Relaxed structures from a DFT study of a free-standing (110) film of 12 cation layers cut from monoclinic (P21/c) HfO2; bare

They can include metastable forms, forms that only their symmetry keeps from distorting, and reference structures, such as a clean host or a free molecule. Many lattices were held, and may come from another functional. Learned potentials proposed many of the starting structures, and made any amorphous part.

A film (24 Hf and 48 O atoms), relaxed in r2SCAN+rVV10:
72
Lattice="5.2489 0 0 -0.8223 7.2154 0 0 0 34.2" pbc="T T F"
O 3.263 2.098 7.024
O 0.514 1.985 7.09
O 2.103 6.38 7.161
Hf 4.597 3.666 7.405
O -0.565 5.736 7.396
Hf 4.473 0.366 7.535
O 1.023 3.994 8.489
Hf 1.954 2.177 8.649
Hf 1.107 6.013 8.811
O 0.671 0.473 9.128
O 3.631 3.502 9.063
O 3.319 0.556 9.241
O 2.317 5.575 10.546
O -0.312 5.477 10.633
O 1.918 2.644 10.715
Hf 4.572 0.026 10.878
Hf 3.642 3.85 11.08
O 4.539 2.033 11.337
O 1.069 0.314 12.023
Hf 1.093 5.71 12.325
Hf 1.038 2.298 12.514
O 2.871 6.859 12.657
O 2.428 4.009 12.814
O -0.194 4.062 12.765
O 2.32 1.838 14.168
O 4.942 1.765 14.23
O 1.047 6.188 14.328
Hf 3.726 3.537 14.46
Hf 3.644 0.123 14.647
O 3.67 5.512 14.99
O 0.249 3.814 15.607
Hf 1.095 1.988 15.945
Hf 0.199 5.789 16.14
O 2.874 3.133 16.266
O 2.425 0.28 16.421
O 5.049 0.345 16.36
O 1.491 5.327 17.779
O 4.115 5.262 17.84
O 1.042 2.474 17.934
Hf 2.894 7.034 18.06
Hf 2.821 3.619 18.255
O 3.667 1.793 18.594
O 0.246 0.095 19.21
Hf 0.272 5.484 19.553
Hf 0.191 2.07 19.74
O 2.047 6.635 19.872
O 1.597 3.769 20.032
O 4.225 3.842 19.97
O 4.111 1.546 21.435
O 1.489 1.598 21.386
O 0.225 5.964 21.543
Hf 2.879 3.31 21.686
Hf 2.002 7.114 21.876
O 2.85 5.294 22.176
O 4.626 3.574 22.863
Hf 0.276 1.758 23.12
Hf 4.595 5.582 23.322
O 1.999 2.965 23.485
O 4.231 0.131 23.568
O 1.601 0.034 23.654
O 0.6 5.053 24.959
O 0.287 2.106 25.137
O 3.248 5.135 25.073
Hf 1.989 6.811 25.389
Hf 1.965 3.432 25.551
O 2.896 1.614 25.711
Hf -0.554 5.243 26.666
Hf 4.571 1.942 26.795
O 3.661 7.087 26.804
O 0.994 6.443 27.04
O 3.405 3.623 27.111
O 0.656 3.51 27.176
